Relaxed structures from a DFT study of the aqueous cleavage of the Si-O bond of Si(OH)F2-OSiH3 (a cluster model of SiO2) by NH2OH (by its O); 3 further explicit waters

They can include metastable forms and fragments. Learned potentials proposed many of the starting structures.

The reactants' complex (2 F, 13 H, 1 N, 6 O and 2 Si atoms, singlet), relaxed in B3LYP-D4 in a continuum of water:
24
pbc="F F F"
O -0.093 -0.532 0.842
Si 0.896 -1.397 1.7
F 1.039 -0.874 3.219
F 0.367 -2.907 1.908
O 2.405 -1.522 1.126
Si 3.404 -1.079 -0.115
O 0.413 1.786 -0.142
N -0.441 1.812 -1.254
O -2.94 2.157 -0.157
O -0.41 -0.935 -1.836
O -2.655 -0.032 1.427
H -0.294 -0.984 -0.854
H 4.596 -1.953 -0.06
H 3.802 0.338 0.051
H 2.701 -1.253 -1.408
H 0.43 -1.255 -2.2
H -0.106 2.545 -1.892
H -0.42 0.879 -1.738
H 0.237 0.883 0.31
H -3.679 2.026 -0.771
H -3.179 -0.795 1.142
H -1.433 2.02 -0.945
H -1.709 -0.275 1.226
H -2.93 1.348 0.421

The products' complex (2 F, 13 H, 1 N, 6 O and 2 Si atoms, singlet), relaxed in B3LYP-D4 in a continuum of water:
24
pbc="F F F"
O -2.129 -0.477 2.422
Si -1.751 0.19 0.935
F -0.696 -1.091 0.638
F -2.739 1.548 1.188
O 1.423 -0.185 -1.53
Si 2.791 -0.067 -2.455
O -0.437 1.32 0.923
N 0.886 0.866 0.96
O -2.56 -0.188 -0.483
O 0.559 -0.52 3.394
O -0.92 -0.803 -2.588
H -2.748 0.047 2.952
H 2.624 0.941 -3.532
H 3.876 0.35 -1.538
H 3.13 -1.373 -3.075
H 1.478 1.7 1.064
H 1.142 0.379 0.06
H 1.018 0.25 1.798
H -1.572 -0.59 -1.874
H -3.29 0.411 -0.702
H 0.926 -1.414 3.465
H -0.405 -0.653 3.266
H 0.546 -0.418 -1.96
H -1.154 -0.222 -3.328

An intermediate (2 F, 13 H, 1 N, 6 O and 2 Si atoms, singlet), relaxed in B3LYP-D4 in a continuum of water:
24
pbc="F F F"
O -1.233 0.068 0.81
Si -0.853 0.238 -0.823
F 0.245 -1.066 -0.659
F -1.929 1.592 -0.944
O -1.717 -0.608 -1.96
Si -3.082 -0.317 -2.833
O 1.501 0.783 2.803
N 0.784 -0.407 2.63
O 0.44 1.206 -1.294
O 2.511 1.343 0.467
O 2.181 -2.131 0.941
H -1.884 0.712 1.126
H -4.255 -0.097 -1.951
H -3.328 -1.52 -3.665
H -2.916 0.856 -3.727
H 1.607 -1.795 0.221
H 0.489 -0.728 3.56
H -0.062 -0.248 2.018
H 3.169 0.678 0.214
H 0.182 2.117 -1.502
H 1.897 1 1.893
H 1.385 -1.14 2.17
H 1.796 1.276 -0.217
H 3.071 -1.813 0.723

An intermediate (2 F, 13 H, 1 N, 6 O and 2 Si atoms, singlet), relaxed in B3LYP-D4 in a continuum of water:
24
pbc="F F F"
O 0.196 0.339 -1.741
Si 0.338 -1.226 -1.171
F 1.802 -1.873 -0.841
F 0.412 -1.871 -2.743
O -1.046 -2.056 -0.797
Si -2.125 -3.008 -1.603
O 0.429 -0.571 0.505
N -0.721 0.063 0.961
O 1.065 2.657 -0.524
O 2.116 2.454 1.989
O 0.18 1.098 3.322
H 0.077 0.428 -2.699
H -1.487 -4.267 -2.055
H -2.692 -2.293 -2.773
H -3.215 -3.327 -0.651
H 2.937 1.941 1.947
H -1.506 -0.605 1.016
H -0.995 0.836 0.334
H 0.798 1.826 -0.981
H 1.638 3.121 -1.153
H 1.785 2.492 1.055
H 0.909 1.634 2.911
H -0.391 1.74 3.772
H -0.507 0.464 1.92

An intermediate (2 F, 13 H, 1 N, 6 O and 2 Si atoms, singlet), relaxed in B3LYP-D4 in a continuum of water:
24
pbc="F F F"
O 1.861 0.573 -0.034
Si 0.407 1.127 0.731
F 0.876 2.747 0.558
F 1.025 1.042 2.301
O -0.275 -0.452 0.73
Si 0.117 -1.871 1.436
O -1.161 1.804 1.42
N -2.323 1.152 1.049
O -0.469 1.342 -0.997
O 2.062 -1.346 -1.861
O -0.439 -0.699 -2.608
H 2.511 1.277 -0.166
H -0.57 -2.961 0.697
H 1.578 -2.129 1.413
H -0.339 -1.912 2.852
H -3.036 1.277 1.781
H -2.119 0.14 0.924
H -2.692 1.52 0.158
H -0.466 0.544 -1.626
H -0.171 2.118 -1.496
H 2.227 -2.188 -1.412
H 2.032 -0.656 -1.138
H 0.451 -1.085 -2.389
H -1.086 -1.363 -2.324

An intermediate (2 F, 13 H, 1 N, 6 O and 2 Si atoms, singlet), relaxed in B3LYP-D4 in a continuum of water:
24
pbc="F F F"
O -0.301 0.736 -1.046
Si -0.994 -0.434 0.053
F -1.674 -1.546 1.139
F -2.11 0.729 0.622
O 0.108 0.203 1.501
Si -0.386 1.243 2.734
O -2.207 -0.99 -1.194
N -1.693 -1.048 -2.479
O 0.235 -1.53 -0.427
O 2.347 1.013 -1.343
O 2.636 0.069 1.158
H -0.728 1.601 -0.99
H -0.683 2.591 2.208
H -1.554 0.663 3.423
H 0.77 1.315 3.658
H -2.466 -1.01 -3.157
H -1.054 -0.24 -2.625
H -1.157 -1.917 -2.631
H 1.124 0.084 1.371
H 0.147 -2.388 0.006
H 2.633 0.428 -2.061
H 1.357 0.902 -1.291
H 2.681 0.367 0.208
H 2.972 -0.841 1.162

An intermediate (2 F, 13 H, 1 N, 6 O and 2 Si atoms, singlet), relaxed in B3LYP-D4 in a continuum of water:
24
pbc="F F F"
O -0.075 1.222 -1.428
Si -0.691 -0.289 -1.435
F -2.016 0.135 -2.358
F -0.156 -1.34 -2.566
O 0.792 -0.953 -0.401
Si 2.136 -1.855 -0.896
O -1.587 -0.911 -0.17
N -2.864 -0.351 0.17
O -1.689 1.341 1.996
O 0.745 0.234 1.847
O 2.154 1.826 0.03
H 0.76 1.418 -0.934
H 3.052 -1.852 0.265
H 2.753 -1.197 -2.064
H 1.702 -3.228 -1.224
H -0.162 0.644 1.961
H -3.355 -1.129 0.62
H -3.364 -0.171 -0.708
H -1.662 2.254 1.672
H -2.245 0.841 1.332
H 0.787 -0.562 0.557
H 0.931 -0.27 2.654
H 2.221 2.775 0.217
H 1.834 1.42 0.862
